Relaxed surfaces of LaHgAu2Cd8 (I41/amd)

Miller indices refer to the conventional cell with roughly a = 11.8 Å, c = 7.5 Å. A slab's termination, or an adsorbate's site, needn't be the most stable one. Unless it was free, the lattice is the bulk crystal's, which may come from another functional.

A (210) slab (16 Au, 64 Cd, 8 Hg and 8 La atoms), relaxed in r2SCAN with the first 42 atoms held:
96
Lattice="7.5155 0 0 0 26.4235 0 0 0 26.037" pbc="T T F"
Cd 2.425 6.778 11.484
Cd 1.333 19.99 11.484
Cd 6.183 0.128 11.573
Cd 5.091 13.34 11.573
Cd 4.304 2.432 11.656
Cd 6.969 15.643 11.656
Au 1.879 3.964 11.784
La 2.818 10.569 11.784
Hg 6.576 10.569 11.784
Au 1.879 17.175 11.784
La 0.939 23.781 11.784
Hg 4.697 23.781 11.784
Cd 6.969 5.495 11.911
Cd 4.304 18.707 11.911
Cd 5.091 7.799 11.994
Cd 6.183 21.011 11.994
Cd 1.333 1.149 12.083
Cd 2.425 14.361 12.083
Cd 4.304 4.985 12.932
Cd 6.969 18.197 12.932
Au 3.758 0 13.105
Au 0 13.212 13.105
Cd 0.546 8.227 13.277
Cd 3.212 21.438 13.277
Cd 5.091 12.063 14.126
Cd 6.183 25.275 14.126
Cd 1.333 5.413 14.215
Cd 2.425 18.624 14.215
Cd 3.212 7.716 14.298
Cd 0.546 20.928 14.298
Hg 2.818 2.642 14.426
La 6.576 2.642 14.426
Au 5.637 9.248 14.426
Hg 0.939 15.854 14.426
La 4.697 15.854 14.426
Au 5.637 22.46 14.426
Cd 0.546 10.78 14.554
Cd 2.425 13.084 14.637
Cd 3.212 23.992 14.554
Cd 1.333 26.296 14.637
Cd 6.183 6.433 14.726
Cd 5.091 19.645 14.726
Au 6.964 3.428 8.24
Au 4.309 16.64 8.24
Cd 3.072 10.982 8.497
Cd 0.685 24.194 8.497
Hg 1.41 5.386 8.574
Hg 2.347 18.598 8.574
Cd 4.976 1.508 8.669
Cd 6.297 14.719 8.669
Cd 0.298 0.569 8.913
Cd 2.46 8.049 8.905
Cd 3.46 13.78 8.913
Cd 1.298 21.261 8.905
Cd 5.158 8.982 9.133
Cd 0.326 10.118 9.096
Cd 6.115 22.194 9.133
Cd 3.432 23.33 9.096
Cd 2.334 2.66 9.187
Au 5.626 11.899 9.236
Cd 1.424 15.872 9.187
Au 5.647 25.11 9.236
La 4.777 5.332 9.327
La 6.497 18.544 9.327
Au 7.327 7.472 10.027
Cd 0.732 12.909 9.97
Au 3.946 20.683 10.027
Cd 3.026 26.12 9.97
Cd 6.967 2.899 10.908
Cd 4.306 16.111 10.908
Cd 3.346 10.189 15.915
Cd 0.412 23.401 15.915
Cd 4.367 0.486 16.247
Cd 6.906 13.698 16.247
Au 3.375 6.009 16.46
Au 0.383 19.221 16.46
La 0.842 7.968 16.727
La 2.916 21.18 16.727
Au 1.683 1.545 16.874
Au 2.075 14.757 16.874
Cd 6.223 10.753 17.026
Cd 5.05 23.964 17.026
Cd 1.214 4.413 17.14
Cd 4.189 12.848 17.066
Cd 2.543 17.625 17.14
Cd 7.084 26.059 17.066
Cd 3.91 3.284 17.166
Cd 7.363 16.495 17.166
Cd 1.398 11.852 17.334
Cd 2.36 25.064 17.334
Cd 6.027 5.326 17.391
Hg 5.117 8.121 17.415
Cd 5.246 18.538 17.391
Hg 6.157 21.333 17.415
Cd 6.652 2.413 17.733
Cd 4.622 15.624 17.733

A (210) slab (16 Au, 64 Cd, 8 Hg and 8 La atoms), relaxed in r2SCAN with the first 48 atoms held:
96
Lattice="7.5155 0 0 0 26.4235 0 0 0 26.037" pbc="T T F"
Au 6.964 3.428 6.99
Au 4.309 16.64 6.99
Cd 3.072 10.982 7.247
Cd 0.685 24.194 7.247
Hg 1.41 5.386 7.324
Hg 2.347 18.598 7.324
Cd 4.976 1.508 7.419
Cd 6.297 14.719 7.419
Cd 0.298 0.569 7.663
Cd 2.46 8.049 7.655
Cd 3.46 13.78 7.663
Cd 1.298 21.261 7.655
Cd 0.326 10.118 7.846
Cd 3.432 23.33 7.846
Cd 2.334 2.66 7.937
Cd 5.158 8.982 7.883
Cd 1.424 15.872 7.937
Cd 6.115 22.194 7.883
Au 5.626 11.899 7.986
Au 5.647 25.11 7.986
La 4.777 5.332 8.077
La 6.497 18.544 8.077
Cd 0.732 12.909 8.72
Cd 3.026 26.12 8.72
Au 7.327 7.472 8.777
Au 3.946 20.683 8.777
Cd 6.967 2.899 9.658
Cd 4.306 16.111 9.658
Cd 2.425 6.778 10.234
Cd 1.333 19.99 10.234
Cd 6.183 0.128 10.323
Cd 5.091 13.34 10.323
Cd 4.304 2.432 10.406
Cd 6.969 15.643 10.406
Au 1.879 3.964 10.534
La 2.818 10.569 10.534
Hg 6.576 10.569 10.534
Au 1.879 17.175 10.534
La 0.939 23.781 10.534
Hg 4.697 23.781 10.534
Cd 6.969 5.495 10.661
Cd 5.091 7.799 10.744
Cd 4.304 18.707 10.661
Cd 6.183 21.011 10.744
Cd 1.333 1.149 10.833
Cd 2.425 14.361 10.833
Cd 4.304 4.985 11.682
Cd 6.969 18.197 11.682
Cd 0.485 8.256 11.73
Au 0.101 13.079 11.694
Cd 3.272 21.467 11.73
Au 3.657 26.291 11.694
La 6.658 2.709 13.036
Cd 1.438 5.471 13.008
Cd 3.203 8.048 12.982
Cd 5.272 12.081 12.992
La 4.615 15.921 13.036
Cd 2.32 18.683 13.008
Cd 0.555 21.26 12.982
Cd 6.002 25.293 12.992
Hg 3.118 2.679 13.111
Hg 0.64 15.891 13.111
Au 5.794 9.221 13.248
Au 5.479 22.432 13.248
Cd 0.694 10.755 13.293
Cd 2.534 12.98 13.254
Cd 3.064 23.967 13.293
Cd 1.223 26.192 13.254
Cd 6.071 6.322 13.465
Cd 5.202 19.533 13.465
Cd 3.44 10.276 14.798
Cd 0.317 23.488 14.798
Cd 4.312 0.643 15.046
Cd 6.961 13.854 15.046
Au 3.382 6.15 15.053
Au 0.376 19.362 15.053
Au 1.53 1.755 15.288
Au 2.228 14.966 15.288
La 0.77 8.035 15.353
La 2.988 21.247 15.353
Cd 6.307 10.88 15.775
Cd 4.229 13.002 15.774
Cd 4.966 24.092 15.775
Cd 7.044 26.214 15.774
Cd 3.801 3.452 15.945
Cd 1.136 4.587 15.852
Cd 7.472 16.664 15.945
Cd 2.622 17.799 15.852
Cd 1.456 12.017 16.038
Cd 2.302 25.229 16.038
Cd 5.957 5.463 16.25
Hg 5.113 8.237 16.217
Cd 5.317 18.675 16.25
Hg 6.16 21.449 16.217
Cd 6.556 2.565 16.411
Cd 4.717 15.776 16.411

A (210) slab with H added as an adsorbate (16 Au, 64 Cd, 1 H, 8 Hg and 8 La atoms), relaxed in r2SCAN with the first 48 atoms held:
97
Lattice="7.5155 0 0 0 26.4235 0 0 0 26.037" pbc="T T F"
Au 6.964 3.428 6.99
Au 4.309 16.64 6.99
Cd 3.072 10.982 7.247
Cd 0.685 24.194 7.247
Hg 1.41 5.386 7.324
Hg 2.347 18.598 7.324
Cd 4.976 1.508 7.419
Cd 6.297 14.719 7.419
Cd 0.298 0.569 7.663
Cd 2.46 8.049 7.655
Cd 3.46 13.78 7.663
Cd 1.298 21.261 7.655
Cd 0.326 10.118 7.846
Cd 3.432 23.33 7.846
Cd 2.334 2.66 7.937
Cd 5.158 8.982 7.883
Cd 1.424 15.872 7.937
Cd 6.115 22.194 7.883
Au 5.626 11.899 7.986
Au 5.647 25.11 7.986
La 4.777 5.332 8.077
La 6.497 18.544 8.077
Cd 0.732 12.909 8.72
Cd 3.026 26.12 8.72
Au 7.327 7.472 8.777
Au 3.946 20.683 8.777
Cd 6.967 2.899 9.658
Cd 4.306 16.111 9.658
Cd 2.425 6.778 10.234
Cd 1.333 19.99 10.234
Cd 6.183 0.128 10.323
Cd 5.091 13.34 10.323
Cd 4.304 2.432 10.406
Cd 6.969 15.643 10.406
Au 1.879 3.964 10.534
La 2.818 10.569 10.534
Hg 6.576 10.569 10.534
Au 1.879 17.175 10.534
La 0.939 23.781 10.534
Hg 4.697 23.781 10.534
Cd 6.969 5.495 10.661
Cd 5.091 7.799 10.744
Cd 4.304 18.707 10.661
Cd 6.183 21.011 10.744
Cd 1.333 1.149 10.833
Cd 2.425 14.361 10.833
Cd 4.304 4.985 11.682
Cd 6.969 18.197 11.682
Au 0.139 13.021 11.621
Au 3.629 26.242 11.609
Cd 3.284 21.47 11.736
Cd 0.48 8.26 11.756
Cd 1.499 5.519 12.956
Cd 3.202 8.072 12.977
Cd 2.277 18.707 12.985
Cd 0.55 21.249 12.983
La 6.787 2.825 13.085
Cd 5.343 12.215 13.061
La 4.537 15.945 13.055
Cd 5.948 25.427 13.065
Hg 3.456 2.486 13.221
Au 5.76 9.312 13.198
Hg 0.394 15.731 13.178
Au 5.497 22.48 13.227
Cd 0.696 10.759 13.316
Cd 2.537 12.994 13.262
Cd 3.08 23.996 13.295
Cd 1.23 26.228 13.269
Cd 6.085 6.408 13.403
Cd 5.212 19.568 13.456
Cd 3.439 10.337 14.722
Cd 0.317 23.521 14.711
Au 3.398 6.183 15.064
Au 0.416 19.405 15.109
Au 2.241 15.006 15.258
Cd 4.39 0.61 15.438
Au 1.66 1.669 15.374
La 0.768 7.988 15.403
Cd 6.963 13.867 15.389
La 3.01 21.279 15.355
Cd 1.215 4.469 15.638
Cd 6.316 10.867 15.773
Cd 4.2 13.005 15.825
Cd 2.674 17.814 15.791
Cd 4.99 24.07 15.779
Cd 7.129 26.155 15.856
Cd 7.499 16.724 15.979
Cd 3.846 3.436 16.105
Cd 5.925 5.403 16.088
Cd 1.474 11.966 16.071
Cd 2.319 25.12 16.069
Hg 5.058 8.276 16.169
Hg 6.204 21.48 16.22
Cd 5.342 18.707 16.253
Cd 6.623 2.48 16.428
Cd 4.736 15.783 16.455
H 0.205 6.029 16.675

A (210) slab with CO added as an adsorbate (16 Au, 1 C, 64 Cd, 8 Hg, 8 La and 1 O atoms), relaxed in r2SCAN with the first 48 atoms held:
98
Lattice="7.5155 0 0 0 26.4235 0 0 0 26.037" pbc="T T F"
Au 6.964 3.428 6.99
Au 4.309 16.64 6.99
Cd 3.072 10.982 7.247
Cd 0.685 24.194 7.247
Hg 1.41 5.386 7.324
Hg 2.347 18.598 7.324
Cd 4.976 1.508 7.419
Cd 6.297 14.719 7.419
Cd 0.298 0.569 7.663
Cd 2.46 8.049 7.655
Cd 3.46 13.78 7.663
Cd 1.298 21.261 7.655
Cd 0.326 10.118 7.846
Cd 3.432 23.33 7.846
Cd 2.334 2.66 7.937
Cd 5.158 8.982 7.883
Cd 1.424 15.872 7.937
Cd 6.115 22.194 7.883
Au 5.626 11.899 7.986
Au 5.647 25.11 7.986
La 4.777 5.332 8.077
La 6.497 18.544 8.077
Cd 0.732 12.909 8.72
Cd 3.026 26.12 8.72
Au 7.327 7.472 8.777
Au 3.946 20.683 8.777
Cd 6.967 2.899 9.658
Cd 4.306 16.111 9.658
Cd 2.425 6.778 10.234
Cd 1.333 19.99 10.234
Cd 6.183 0.128 10.323
Cd 5.091 13.34 10.323
Cd 4.304 2.432 10.406
Cd 6.969 15.643 10.406
Au 1.879 3.964 10.534
La 2.818 10.569 10.534
Hg 6.576 10.569 10.534
Au 1.879 17.175 10.534
La 0.939 23.781 10.534
Hg 4.697 23.781 10.534
Cd 6.969 5.495 10.661
Cd 5.091 7.799 10.744
Cd 4.304 18.707 10.661
Cd 6.183 21.011 10.744
Cd 1.333 1.149 10.833
Cd 2.425 14.361 10.833
Cd 4.304 4.985 11.682
Cd 6.969 18.197 11.682
Au 0.139 13.026 11.631
Au 3.627 26.249 11.623
Cd 0.475 8.265 11.73
Cd 3.28 21.469 11.735
Cd 1.491 5.504 12.978
Cd 3.199 8.072 12.982
Cd 5.338 12.202 13.049
Cd 2.269 18.704 12.99
Cd 0.547 21.26 12.985
Cd 5.94 25.391 13.046
La 6.779 2.76 13.061
La 4.542 15.94 13.05
Hg 3.44 2.504 13.21
Au 5.772 9.297 13.205
Hg 0.432 15.785 13.171
Cd 0.708 10.752 13.31
Cd 2.54 12.991 13.26
Au 5.481 22.462 13.255
Cd 3.069 23.986 13.29
Cd 1.223 26.209 13.261
Cd 6.075 6.387 13.434
Cd 5.2 19.559 13.455
Cd 3.464 10.332 14.743
Cd 0.299 23.52 14.737
Au 3.411 6.165 15.041
Au 0.403 19.416 15.11
Au 1.583 1.774 15.289
Cd 6.96 13.876 15.311
Au 2.224 15.003 15.268
La 3.007 21.289 15.36
Cd 4.326 0.656 15.519
La 0.771 8.049 15.458
Cd 1.154 4.588 15.773
Cd 6.32 10.894 15.78
Cd 4.2 13.02 15.805
Cd 2.658 17.82 15.793
Cd 4.975 24.109 15.781
Cd 7.099 26.226 15.799
Cd 3.831 3.515 16.018
Cd 7.491 16.725 15.994
Cd 1.477 11.979 16.063
Cd 2.282 25.143 16.058
Cd 5.989 5.5 16.22
Hg 5.071 8.286 16.188
Cd 5.334 18.712 16.25
Hg 6.178 21.492 16.241
Cd 4.724 15.793 16.444
Cd 6.597 2.572 16.459
C 0.266 7.73 18.022
O 0.126 7.641 19.149
